Relaxed structures from a DFT study of F on O's site in amorphous In-Ga-Zn oxide (In:Ga:Zn = 2:3:1)

They can include metastable forms and reference structures, such as a clean host or a free molecule. Learned potentials proposed many of the starting structures, and made any amorphous part.

A periodic cell (FGa36In24O101Zn12, charge +1), relaxed in r2SCAN:
174
Lattice="12.9229 0 0 0 12.9229 0 0 0 12.9229" pbc="T T T"
Zn 12.509 3.442 0.07
O 7.464 8.434 0.115
Ga 2.91 3.951 0.243
O 1.727 7.725 0.516
O 8.685 2.673 0.639
Zn 5.963 4.623 0.595
Zn 1.162 11.332 0.649
Ga 9.487 4.316 0.803
O 8.048 5.552 0.813
O 1.26 4.236 1.047
Ga 12.044 8.867 1.043
Zn 10.442 11.59 0.997
O 6.305 1.146 1.076
O 4.497 8.373 1.088
O 5.731 10.943 1.055
O 3.771 12.559 1.086
Ga 2.719 1.072 1.208
Ga 2.849 9.056 1.227
O 1.083 0.264 1.265
O 11.653 2.231 1.332
O 10.38 9.64 1.286
Ga 7.065 12.277 1.261
O 4.043 4.816 1.415
O 8.854 12.776 1.629
In 0.962 6.246 1.812
Zn 4.372 6.662 1.833
In 6.358 9.07 1.793
Ga 7.395 2.387 1.882
O 12.058 7.239 1.913
O 0.111 10.204 1.882
Ga 12.514 0.816 2.098
O 6.319 3.801 2.302
O 2.783 2.353 2.495
O 2.854 10.29 2.599
O 9.828 4.423 2.662
Zn 7.715 5.946 2.738
O 8.053 9.965 2.706
O 11.386 12.388 2.681
O 6.201 7.161 2.768
Ga 9.597 9.084 2.924
In 4.493 11.578 2.885
Zn 11.384 3.17 2.996
Ga 1.268 3.444 3.022
O 2.58 6.924 2.961
O 12.715 4.715 3.064
O 6.508 12.336 3.125
In 4.331 3.615 3.186
In 11.047 6.104 3.371
O 9.266 7.261 3.392
In 9.59 0.287 3.532
O 0.254 1.933 3.539
O 7.99 1.898 3.594
Ga 12.451 10.607 3.655
O 5.597 9.862 3.902
O 2.486 4.241 4.148
Zn 2.444 9.497 4.247
O 10.788 9.873 4.153
O 4.28 0.26 4.345
Zn 7.301 10.822 4.262
In 6.309 0.914 4.52
O 10.592 1.958 4.466
O 4.739 5.678 4.47
Ga 2.915 6.043 4.535
O 7.5 5.12 4.617
In 5.429 7.884 4.592
O 0.575 9.316 4.619
In 8.937 3.408 4.73
O 12.893 12.05 4.806
O 5.389 2.861 4.876
O 8.476 12.284 5.029
O 11.922 6.625 5.164
O 10.013 5.067 5.339
O 3.528 8.234 5.308
In 12.515 1.231 5.392
Ga 5.912 4.569 5.435
In 8.577 6.711 5.6
O 8.642 8.81 5.669
F 12.822 3.651 5.761
O 2.753 10.741 5.874
In 3.571 1.227 5.975
O 1.957 6.174 6.035
In 0.524 7.72 6.002
Ga 1.247 11.686 6.095
In 10.523 9.513 6.248
Ga 11.609 5.158 6.306
O 1.526 0.651 6.352
O 6.531 7.572 6.351
O 6.275 0.571 6.574
O 8.034 3.14 6.688
O 3.277 3.081 6.83
Ga 3.359 9.248 6.899
Ga 8.526 12.139 6.865
In 1.624 4.37 6.973
O 7.064 10.905 7.001
O 5.614 4.989 7.164
O 12.036 8.603 7.256
Ga 7.515 9.078 7.266
O 10.122 11.299 7.297
O 11.777 1.154 7.355
O 10.86 3.902 7.561
O 12.836 5.773 7.558
O 0.184 11.177 7.55
Ga 5.453 11.898 7.623
Ga 7.133 1.783 7.707
O 8.659 6.03 7.662
O 1.763 8.51 7.659
O 3.865 0.154 7.822
Ga 9.059 4.231 7.828
Ga 5.747 6.656 7.924
O 4.596 10.228 7.925
O 8.636 0.711 8.011
O 4.128 7.605 8.044
O 9.153 9.019 8.218
Zn 1.959 1.181 8.324
Ga 12.13 12.534 8.315
O 0.87 2.866 8.35
Ga 11.96 2.746 8.492
In 4.385 3.764 8.5
Ga 0.191 9.515 8.506
O 2.577 5.113 8.788
Ga 2.478 7.034 8.839
O 6.713 8.038 8.869
O 6.192 2.718 8.952
Ga 9.877 10.611 9.145
O 6.053 12.745 9.16
Ga 12.433 6.079 9.329
In 8.845 7.271 9.424
O 0.68 0.137 9.451
Ga 9.652 0.89 9.593
O 3.32 2.178 9.634
O 8.955 3.752 9.602
In 4.907 9.022 9.626
O 11.538 9.807 9.618
O 10.808 12.354 9.592
O 5.329 5.395 9.68
Ga 4.355 0.548 9.754
O 10.914 6.878 9.937
O 0.886 7.187 9.877
O 1.436 9.907 9.88
O 8.278 11.159 9.927
O 11.092 2.035 10.007
O 12.427 4.387 10.033
In 1.589 3.604 10.282
In 7.041 4.125 10.36
Ga 1.57 11.655 10.412
O 3.462 7.616 10.571
O 3.323 12.115 10.559
Zn 10.57 4.003 10.716
Ga 7.181 12.609 10.675
O 8.381 1.115 10.871
O 7.969 6.003 10.867
Ga 11.125 8.504 10.865
O 9.313 8.695 11.015
Ga 4.311 6.017 11.133
O 5.668 10.148 11.117
O 5.417 0.39 11.439
In 12.384 0.67 11.385
O 2.931 4.807 11.542
In 1.529 8.506 11.484
In 7.768 9.942 11.642
O 0.643 2.406 11.737
O 0.495 11.866 11.847
O 6.065 3.391 12.024
O 12.377 8.629 12.169
In 4.391 11.384 12.31
Ga 7.396 6.751 12.42
O 7.662 11.894 12.398
O 5.571 6.229 12.46
O 10.844 0.006 12.583
Ga 5.338 1.806 12.553
O 10.86 4.444 12.553
O 2.579 10.158 12.638
Zn 9.218 0.972 12.73
O 3.537 2.229 12.861

A periodic cell (FGa36In24O101Zn12, charge +1), relaxed in HSE06:
174
Lattice="12.9229 0 0 0 12.9229 0 0 0 12.9229" pbc="T T T"
Zn 12.51 3.473 0.068
O 7.437 8.428 0.105
Ga 2.916 3.958 0.244
O 1.721 7.749 0.512
Zn 5.969 4.61 0.591
O 8.699 2.668 0.687
Zn 1.177 11.343 0.658
Ga 9.479 4.319 0.822
O 8.033 5.548 0.82
O 6.317 1.136 1.048
O 1.27 4.266 1.04
Ga 12.048 8.87 1.043
Zn 10.459 11.61 1.011
O 4.5 8.36 1.1
O 5.721 10.947 1.062
O 3.767 12.559 1.074
Ga 2.724 1.078 1.196
Ga 2.866 9.064 1.212
O 1.09 0.274 1.278
O 11.689 2.258 1.345
O 10.392 9.65 1.297
Ga 7.059 12.278 1.252
O 4.049 4.819 1.411
O 8.844 12.771 1.63
In 0.976 6.26 1.801
In 6.35 9.072 1.783
Ga 7.386 2.365 1.894
Zn 4.375 6.659 1.872
O 12.079 7.241 1.911
O 0.102 10.216 1.882
Ga 12.522 0.832 2.102
O 6.282 3.751 2.292
O 2.776 2.363 2.478
O 2.869 10.288 2.594
O 9.845 4.447 2.674
Zn 7.757 6.013 2.742
O 8.046 9.937 2.704
O 11.377 12.43 2.688
O 6.21 7.185 2.787
Ga 9.604 9.088 2.923
In 4.493 11.587 2.871
Zn 11.39 3.182 3.004
Ga 1.269 3.453 3.022
O 2.576 6.918 2.96
O 12.729 4.722 3.061
O 6.49 12.367 3.123
In 4.322 3.608 3.172
In 11.072 6.116 3.372
O 9.299 7.265 3.384
In 9.579 0.297 3.527
O 0.266 1.935 3.556
O 7.979 1.899 3.616
Ga 12.466 10.574 3.664
O 5.589 9.878 3.892
O 2.502 4.241 4.129
Zn 2.46 9.496 4.248
O 10.799 9.86 4.157
Zn 7.295 10.844 4.224
O 4.271 0.269 4.356
In 6.282 0.936 4.527
O 10.589 1.959 4.459
O 4.735 5.696 4.455
Ga 2.912 6.037 4.531
O 7.505 5.121 4.615
In 5.434 7.911 4.595
O 0.59 9.284 4.602
In 8.94 3.413 4.733
O 12.9 12.027 4.804
O 5.373 2.874 4.879
O 8.53 12.226 5.003
O 11.923 6.607 5.171
O 3.542 8.235 5.314
In 12.505 1.19 5.364
Ga 5.901 4.588 5.411
O 10.008 5.058 5.372
In 8.581 6.679 5.629
O 8.665 8.752 5.696
F 12.821 3.662 5.787
O 2.733 10.724 5.886
In 3.517 1.225 5.959
O 1.926 6.167 6.011
In 0.51 7.721 6.002
Ga 1.238 11.673 6.11
In 10.505 9.53 6.244
Ga 11.612 5.157 6.321
O 6.525 7.567 6.343
O 1.509 0.635 6.369
O 6.43 0.519 6.553
O 8.07 3.142 6.692
O 3.224 3.062 6.843
Ga 8.473 12.159 6.843
Ga 3.349 9.238 6.908
In 1.607 4.395 7.001
O 7.051 10.873 6.997
O 5.586 4.99 7.143
O 12.03 8.63 7.229
O 11.786 1.125 7.326
Ga 7.516 9.055 7.269
O 10.06 11.283 7.292
O 10.869 3.914 7.595
O 12.826 5.783 7.581
O 0.173 11.174 7.557
Ga 5.468 11.871 7.625
Ga 7.17 1.79 7.701
O 8.653 6.023 7.682
O 1.751 8.503 7.662
O 3.94 0.163 7.761
Ga 9.067 4.233 7.844
Ga 5.726 6.653 7.905
O 4.576 10.219 7.942
O 8.66 0.712 8.026
O 4.114 7.601 8.043
O 9.129 9.005 8.243
Zn 1.949 1.228 8.334
Ga 12.145 12.532 8.331
Ga 11.94 2.689 8.443
O 0.837 2.895 8.377
In 4.379 3.751 8.481
Ga 0.174 9.511 8.508
O 2.572 5.119 8.791
O 6.198 2.726 8.917
Ga 2.474 7.041 8.851
O 6.691 8.021 8.858
Ga 9.86 10.608 9.125
O 6.062 12.725 9.161
O 0.687 0.143 9.448
Ga 12.435 6.096 9.354
In 8.839 7.266 9.437
Ga 9.663 0.87 9.606
O 3.327 2.159 9.603
O 8.946 3.76 9.614
In 4.91 9.01 9.622
O 11.514 9.796 9.608
O 10.814 12.342 9.579
Ga 4.368 0.537 9.727
O 5.313 5.368 9.667
O 10.907 6.893 9.934
O 0.888 7.208 9.887
O 1.407 9.916 9.888
O 8.284 11.152 9.945
O 11.105 2.029 9.984
O 12.459 4.45 10.125
In 1.559 3.637 10.295
In 7.029 4.13 10.344
Ga 1.58 11.661 10.408
O 3.335 12.109 10.531
O 3.467 7.611 10.565
Zn 10.588 4.008 10.708
Ga 7.188 12.599 10.678
O 8.399 1.089 10.885
O 7.944 6.007 10.859
Ga 11.105 8.512 10.87
O 9.296 8.677 11.037
Ga 4.308 6.006 11.12
O 5.657 10.13 11.117
O 5.413 0.391 11.425
In 12.408 0.686 11.402
O 2.932 4.794 11.535
In 1.517 8.52 11.485
In 7.755 9.93 11.636
O 0.642 2.415 11.738
O 0.529 11.899 11.85
O 6.094 3.379 12.014
O 12.365 8.641 12.168
In 4.398 11.39 12.295
O 5.566 6.21 12.443
Ga 7.38 6.743 12.418
O 7.641 11.867 12.396
Ga 5.345 1.805 12.537
O 10.867 0.031 12.588
O 10.834 4.436 12.56
O 2.592 10.165 12.63
Zn 9.228 0.982 12.743
O 3.551 2.239 12.866

A periodic cell (FGa36In24O101Zn12, charge -1), relaxed in r2SCAN:
174
Lattice="12.9229 0 0 0 12.9229 0 0 0 12.9229" pbc="T T T"
Zn 12.49 3.417 0.048
O 7.532 8.509 0.102
Ga 2.958 3.916 0.241
O 1.779 7.729 0.488
Zn 6.018 4.586 0.56
Zn 1.174 11.377 0.57
O 8.691 2.688 0.662
Ga 9.492 4.34 0.734
O 8.016 5.545 0.843
O 1.307 4.188 1.04
Ga 12.13 8.867 0.981
Zn 10.489 11.609 0.961
O 1.103 0.319 1.134
O 6.348 1.188 1.132
O 4.554 8.388 1.079
O 5.758 10.949 1.076
Ga 2.775 1.072 1.223
Ga 2.897 9.067 1.212
O 10.471 9.648 1.247
O 3.77 12.517 1.162
Ga 7.097 12.28 1.292
O 11.627 2.272 1.358
O 4.12 4.782 1.394
O 8.892 12.785 1.619
In 1.065 6.218 1.797
Zn 4.432 6.655 1.793
O 12.152 7.225 1.807
In 6.413 9.082 1.82
O 0.214 10.18 1.82
Ga 12.528 0.832 2.016
Ga 7.488 2.383 1.985
O 6.427 3.852 2.344
O 2.896 2.352 2.5
O 9.908 4.5 2.555
O 8.13 10.032 2.647
O 2.932 10.216 2.65
O 11.459 12.355 2.612
O 6.275 7.13 2.728
Zn 7.554 5.64 2.78
Ga 9.673 9.151 2.883
Ga 1.342 3.43 3.009
O 2.675 6.886 2.955
In 4.548 11.529 2.953
Zn 11.41 3.178 3.056
O 12.802 4.732 3.068
In 4.411 3.653 3.23
In 11.09 6.112 3.188
O 6.573 12.287 3.16
O 0.365 1.892 3.434
O 9.362 7.359 3.408
In 9.642 0.22 3.536
Ga 12.554 10.511 3.607
O 8.098 1.913 3.681
O 5.689 9.772 3.921
O 2.552 4.234 4.139
O 10.841 9.926 4.15
Zn 2.45 9.282 4.209
Zn 7.417 10.705 4.337
O 4.365 0.182 4.41
O 10.762 1.748 4.43
O 4.844 5.596 4.445
O 0.564 9.026 4.415
In 6.417 0.876 4.556
Ga 3.013 6.032 4.577
In 5.514 7.773 4.593
O 7.613 5.223 4.723
O 0.15 11.918 4.716
O 5.428 2.822 4.901
In 9.249 3.413 4.922
O 11.61 6.482 5.135
O 8.481 12.306 5.085
In 12.65 1.112 5.277
O 3.596 8.06 5.293
In 8.589 6.998 5.415
Ga 6.075 4.477 5.561
O 8.513 9.145 5.572
F 12.916 3.308 5.78
O 2.76 10.562 5.795
O 1.821 6.088 5.931
In 0.368 7.561 5.906
In 3.671 1.241 5.99
Ga 1.355 11.631 6.093
O 1.601 0.579 6.305
In 10.481 9.572 6.255
O 6.63 7.588 6.394
Ga 11.222 5.257 6.462
O 6.187 0.641 6.619
O 7.787 3.296 6.688
O 3.136 2.993 6.908
In 1.482 4.315 6.939
Ga 3.403 9.131 6.867
Ga 8.542 12.174 6.925
O 9.591 6.031 6.985
O 5.274 5.055 7.081
O 7.041 11 7.079
O 11.768 0.928 7.216
O 12.018 8.582 7.158
Ga 7.436 9.167 7.31
O 10.664 3.702 7.39
O 10.134 11.312 7.382
O 12.678 5.703 7.531
O 1.761 8.411 7.542
O 0.223 11.085 7.481
Ga 7.062 1.853 7.746
Ga 5.417 11.938 7.665
Ga 8.837 4.441 7.834
O 3.819 0.151 7.866
O 4.564 10.241 7.889
O 8.616 0.8 7.994
Ga 5.879 6.566 8.025
O 4.169 7.596 8.064
O 9.144 8.967 8.116
Ga 11.832 2.524 8.197
Zn 1.909 1.227 8.266
Ga 12.056 12.352 8.268
O 0.712 2.855 8.375
Ga 0.274 9.408 8.436
In 4.293 3.801 8.514
O 7.553 5.723 8.463
O 2.449 5.121 8.753
Ga 2.472 7.022 8.79
O 6.685 8.238 8.918
O 6.123 2.786 8.994
O 6.012 12.823 9.19
Ga 12.406 6.128 9.318
Ga 9.824 10.514 9.256
O 0.647 0.075 9.358
In 8.762 7.279 9.405
O 11.63 9.81 9.512
Ga 9.64 0.895 9.584
O 9.006 3.791 9.584
In 4.836 9.054 9.612
O 10.784 12.329 9.639
O 3.239 2.208 9.651
O 5.201 5.43 9.728
O 0.808 7.348 9.742
Ga 4.311 0.611 9.787
O 1.564 9.906 9.786
O 11.116 2.026 9.872
O 10.848 6.932 9.886
O 8.187 11.221 9.859
In 1.49 3.616 10.282
In 7.065 4.336 10.259
O 12.51 4.589 10.251
Ga 1.581 11.652 10.336
Zn 10.645 3.981 10.616
O 3.395 7.616 10.572
O 3.299 12.187 10.618
Ga 7.162 12.674 10.688
Ga 11.185 8.538 10.777
O 9.405 9.032 10.797
O 8.406 1.132 10.888
O 8.065 6.125 11.026
O 5.59 10.159 11.132
Ga 4.249 6.04 11.189
In 12.375 0.624 11.27
In 1.563 8.546 11.447
O 5.422 0.421 11.482
O 2.889 4.81 11.561
In 7.688 9.986 11.582
O 0.592 2.357 11.71
O 0.455 11.789 11.754
O 6.137 3.436 11.961
O 12.415 8.634 12.102
In 4.398 11.433 12.348
O 7.646 11.913 12.395
O 10.851 4.41 12.481
O 5.542 6.26 12.494
Ga 7.359 6.797 12.525
O 10.878 0.051 12.573
Ga 5.44 1.864 12.564
O 2.599 10.176 12.638
Zn 9.257 1.022 12.747
O 3.608 2.21 12.854

A periodic cell (FGa36In24O101Zn12, charge -1), relaxed in HSE06:
174
Lattice="12.9229 0 0 0 12.9229 0 0 0 12.9229" pbc="T T T"
Zn 12.496 3.434 0.057
O 7.5 8.505 0.099
Ga 2.962 3.919 0.243
Zn 6.018 4.581 0.54
O 1.772 7.743 0.488
Zn 1.179 11.378 0.592
O 8.706 2.688 0.682
Ga 9.486 4.351 0.723
O 8.001 5.545 0.834
O 1.315 4.22 1.027
Ga 12.122 8.864 0.988
Zn 10.501 11.625 0.969
O 6.36 1.196 1.111
O 4.549 8.387 1.093
O 5.755 10.952 1.082
O 3.785 12.526 1.148
O 1.12 0.317 1.168
Ga 2.786 1.077 1.215
Ga 2.901 9.074 1.204
O 10.473 9.65 1.267
Ga 7.086 12.29 1.287
O 11.679 2.273 1.375
O 4.128 4.786 1.387
O 8.881 12.775 1.622
In 1.062 6.225 1.79
Zn 4.424 6.657 1.816
O 12.158 7.224 1.818
In 6.404 9.084 1.82
O 0.202 10.177 1.832
Ga 7.489 2.383 1.988
Ga 12.554 0.836 2.06
O 6.418 3.844 2.332
O 2.894 2.379 2.467
O 9.934 4.532 2.517
O 2.941 10.224 2.644
O 11.455 12.373 2.61
O 6.267 7.149 2.748
O 8.119 10 2.659
Zn 7.531 5.641 2.772
Ga 9.673 9.146 2.897
In 4.547 11.542 2.939
Ga 1.337 3.435 3.012
O 2.66 6.879 2.95
Zn 11.394 3.187 3.053
O 12.811 4.726 3.053
In 4.403 3.661 3.215
In 11.102 6.111 3.199
O 6.55 12.313 3.158
O 9.388 7.358 3.431
In 9.635 0.224 3.53
O 0.402 1.881 3.469
Ga 12.556 10.493 3.622
O 8.088 1.905 3.682
O 5.675 9.787 3.916
O 2.559 4.236 4.124
Zn 2.459 9.311 4.219
O 10.846 9.915 4.159
Zn 7.402 10.724 4.316
O 4.352 0.205 4.408
O 10.778 1.718 4.412
O 4.823 5.614 4.435
O 0.577 9.027 4.432
In 6.393 0.904 4.55
Ga 2.996 6.029 4.569
In 5.503 7.798 4.597
O 7.58 5.246 4.715
O 0.138 11.913 4.725
O 5.425 2.844 4.882
In 9.269 3.423 4.934
O 11.661 6.453 5.13
O 8.512 12.266 5.061
In 12.639 1.109 5.286
O 3.595 8.077 5.298
In 8.577 6.981 5.41
Ga 6.046 4.507 5.53
O 8.529 9.102 5.589
F 0.007 3.312 5.801
O 2.741 10.564 5.82
O 1.819 6.088 5.93
In 0.372 7.565 5.915
In 3.618 1.229 5.978
Ga 1.332 11.623 6.104
O 1.584 0.567 6.325
In 10.468 9.578 6.252
O 6.617 7.588 6.381
Ga 11.235 5.258 6.464
O 6.289 0.608 6.602
O 7.829 3.295 6.695
O 3.126 2.99 6.898
Ga 3.389 9.128 6.882
Ga 8.505 12.179 6.902
In 1.484 4.33 6.955
O 9.595 6.022 6.951
O 5.285 5.047 7.077
O 12.021 8.61 7.135
O 7.03 10.972 7.067
O 11.787 0.942 7.23
Ga 7.444 9.147 7.305
O 10.691 3.73 7.432
O 10.079 11.292 7.371
O 12.684 5.72 7.54
O 0.214 11.098 7.503
O 1.751 8.411 7.567
Ga 7.098 1.864 7.726
Ga 5.428 11.921 7.659
O 3.867 0.157 7.824
Ga 8.849 4.452 7.832
O 4.544 10.237 7.906
O 8.627 0.786 7.999
Ga 5.881 6.565 8.015
O 4.163 7.592 8.069
O 9.132 8.949 8.136
Ga 11.841 2.536 8.214
Zn 1.912 1.247 8.282
Ga 12.09 12.385 8.296
O 0.72 2.869 8.39
Ga 0.251 9.418 8.441
In 4.302 3.786 8.493
O 7.565 5.74 8.454
O 2.46 5.117 8.753
Ga 2.473 7.022 8.803
O 6.67 8.228 8.904
O 6.131 2.781 8.963
Ga 9.819 10.514 9.22
O 6.01 12.786 9.194
Ga 12.404 6.131 9.325
O 0.662 0.085 9.382
In 8.75 7.282 9.429
O 11.597 9.786 9.514
Ga 9.651 0.869 9.582
O 3.256 2.192 9.629
O 8.996 3.805 9.583
In 4.845 9.047 9.607
O 10.792 12.313 9.616
O 5.199 5.409 9.715
Ga 4.322 0.594 9.771
O 0.82 7.325 9.768
O 1.513 9.908 9.814
O 11.117 2.01 9.873
O 10.843 6.926 9.888
O 8.203 11.203 9.879
In 7.06 4.334 10.239
O 12.51 4.587 10.242
In 1.489 3.633 10.284
Ga 1.584 11.652 10.358
Zn 10.641 3.977 10.61
O 3.399 7.615 10.57
O 3.309 12.171 10.6
Ga 7.167 12.659 10.683
Ga 11.158 8.529 10.79
O 9.374 8.98 10.829
O 8.414 1.106 10.879
O 8.035 6.12 11.021
O 5.588 10.141 11.134
Ga 4.249 6.031 11.17
In 12.389 0.646 11.299
O 5.42 0.42 11.469
In 1.55 8.538 11.451
O 2.897 4.795 11.553
In 7.687 9.98 11.589
O 0.593 2.374 11.703
O 0.474 11.827 11.777
O 6.156 3.425 11.946
O 12.398 8.635 12.108
In 4.406 11.429 12.338
O 7.624 11.901 12.392
Ga 5.444 1.862 12.546
O 10.842 4.397 12.473
O 5.53 6.255 12.477
Ga 7.34 6.797 12.519
O 10.871 0.056 12.55
O 2.603 10.181 12.636
Zn 9.247 1.021 12.741
O 3.618 2.217 12.851

A periodic cell (Ga36In24O102Zn12), relaxed in r2SCAN:
174
Lattice="12.9229 0 0 0 12.9229 0 0 0 12.9229" pbc="T T T"
Zn 12.569 3.455 0.047
O 3.555 2.304 0.093
O 7.467 8.422 0.073
Ga 2.871 4.037 0.168
O 1.174 4.596 0.453
O 1.722 7.778 0.521
O 8.695 2.673 0.638
Zn 5.856 4.627 0.566
Zn 1.213 11.321 0.645
Ga 9.495 4.319 0.757
O 8.111 5.583 0.821
Zn 10.454 11.545 0.939
O 6.335 1.152 1.047
Ga 12.143 8.814 0.987
O 5.722 10.954 1.068
O 3.82 12.672 1.146
O 11.709 2.122 1.218
O 4.508 8.335 1.15
Ga 2.88 9.079 1.168
O 10.45 9.584 1.219
Ga 7.073 12.294 1.249
O 1.151 0.232 1.291
Ga 2.722 1.165 1.375
O 3.939 4.893 1.433
O 8.873 12.749 1.599
In 1.026 6.188 1.77
In 6.376 9.07 1.752
Ga 7.367 2.437 1.856
O 12.112 7.192 1.866
O 0.144 10.18 1.859
Zn 4.34 6.683 2.007
Ga 12.551 0.745 2.085
O 6.24 3.818 2.243
O 2.577 2.559 2.58
O 9.874 4.39 2.618
O 2.888 10.284 2.578
O 11.385 12.324 2.628
Zn 7.773 6.004 2.714
O 8.086 9.941 2.655
Zn 11.37 3.066 2.846
O 12.782 4.532 2.826
O 6.262 7.205 2.794
Ga 9.637 9.052 2.839
In 4.514 11.585 2.878
O 2.518 6.902 3.078
O 6.541 12.365 3.129
In 4.226 3.703 3.211
In 11.109 6.042 3.295
O 9.35 7.246 3.371
In 9.592 0.289 3.492
O 0.227 1.751 3.568
O 7.988 1.933 3.557
Ga 12.423 10.623 3.603
Ga 1.108 3.409 3.656
O 5.634 9.906 3.92
O 10.79 9.827 4.106
O 4.252 0.327 4.242
Zn 2.418 9.461 4.193
Zn 7.358 10.839 4.21
O 10.57 1.969 4.402
O 4.758 5.742 4.426
In 6.275 1 4.466
O 2.499 4.335 4.455
O 7.559 5.158 4.589
In 5.513 7.948 4.611
O 0.561 9.343 4.619
In 8.991 3.448 4.68
Ga 2.967 6.203 4.73
O 5.426 2.945 4.782
O 12.81 12.024 4.811
O 12.38 6.283 4.882
O 8.567 12.22 5.008
O 10.132 5.125 5.276
O 3.554 8.211 5.284
Ga 5.949 4.617 5.383
In 12.481 1.27 5.468
O 0.102 3.478 5.563
In 8.643 6.709 5.608
O 8.607 8.803 5.655
O 2.759 10.757 5.809
In 0.434 7.692 5.94
In 3.548 0.988 6.008
Ga 11.823 4.902 6.111
Ga 1.176 11.602 6.051
In 10.477 9.57 6.196
O 1.502 0.543 6.394
O 2.119 6.21 6.359
O 6.521 7.556 6.391
O 6.306 0.585 6.519
O 8.078 3.17 6.63
O 3.376 2.859 6.822
In 1.715 4.13 6.791
Ga 8.519 12.148 6.844
Ga 3.336 9.284 6.866
O 7.072 10.896 7.004
O 5.553 4.993 7.101
O 11.942 8.551 7.182
Ga 7.479 9.052 7.291
O 10.098 11.289 7.303
O 11.74 1.091 7.401
O 10.906 3.782 7.43
O 12.797 5.768 7.446
O 1.689 8.574 7.497
O 0.132 11.109 7.52
Ga 7.17 1.813 7.633
O 8.702 6.008 7.64
Ga 5.493 11.826 7.654
Ga 9.149 4.219 7.781
O 3.894 12.904 7.821
O 4.623 10.146 7.904
O 8.639 0.712 7.991
Ga 5.698 6.625 7.965
O 4.05 7.56 8.085
O 9.124 8.997 8.209
O 0.887 2.775 8.337
Ga 2.336 6.799 8.29
Ga 12.122 12.472 8.329
Zn 1.939 1.101 8.356
Ga 11.978 2.723 8.507
In 4.413 3.688 8.466
Ga 0.164 9.458 8.453
O 2.599 4.916 8.67
O 6.245 2.721 8.908
O 6.675 8.027 8.894
Ga 9.863 10.577 9.14
Ga 12.428 6.036 9.214
O 6.058 12.722 9.172
In 8.865 7.244 9.406
O 0.673 0.034 9.458
O 8.99 3.739 9.549
Ga 9.653 0.855 9.586
O 3.344 2.079 9.603
O 5.39 5.405 9.612
O 11.537 9.762 9.572
O 10.786 12.302 9.592
O 1.007 7.058 9.667
In 4.839 8.994 9.672
Ga 4.344 0.473 9.751
O 12.398 4.334 9.913
O 10.95 6.858 9.901
O 1.419 9.823 9.852
O 8.268 11.148 9.91
O 11.088 1.993 10.009
In 1.614 3.587 10.228
In 7.075 4.104 10.339
Ga 1.551 11.556 10.442
O 3.302 12.057 10.553
Zn 10.582 3.961 10.695
Ga 7.178 12.6 10.684
O 3.597 7.689 10.793
Ga 11.148 8.473 10.844
O 8.378 1.104 10.861
O 8.031 5.967 10.86
O 9.336 8.689 10.986
Ga 4.367 6.036 11.069
O 5.668 10.198 11.091
In 12.395 0.647 11.389
O 3.13 4.687 11.384
In 1.616 8.346 11.383
O 5.383 0.389 11.451
In 7.749 9.921 11.592
O 0.654 2.369 11.658
O 0.466 11.815 11.864
O 6.086 3.37 12.004
O 12.446 8.543 12.101
In 4.395 11.43 12.326
O 5.63 6.192 12.415
Ga 7.429 6.722 12.405
O 7.645 11.867 12.39
O 10.865 4.405 12.516
O 10.807 12.868 12.507
Ga 5.305 1.813 12.564
O 2.628 10.197 12.614
Zn 9.237 0.98 12.727
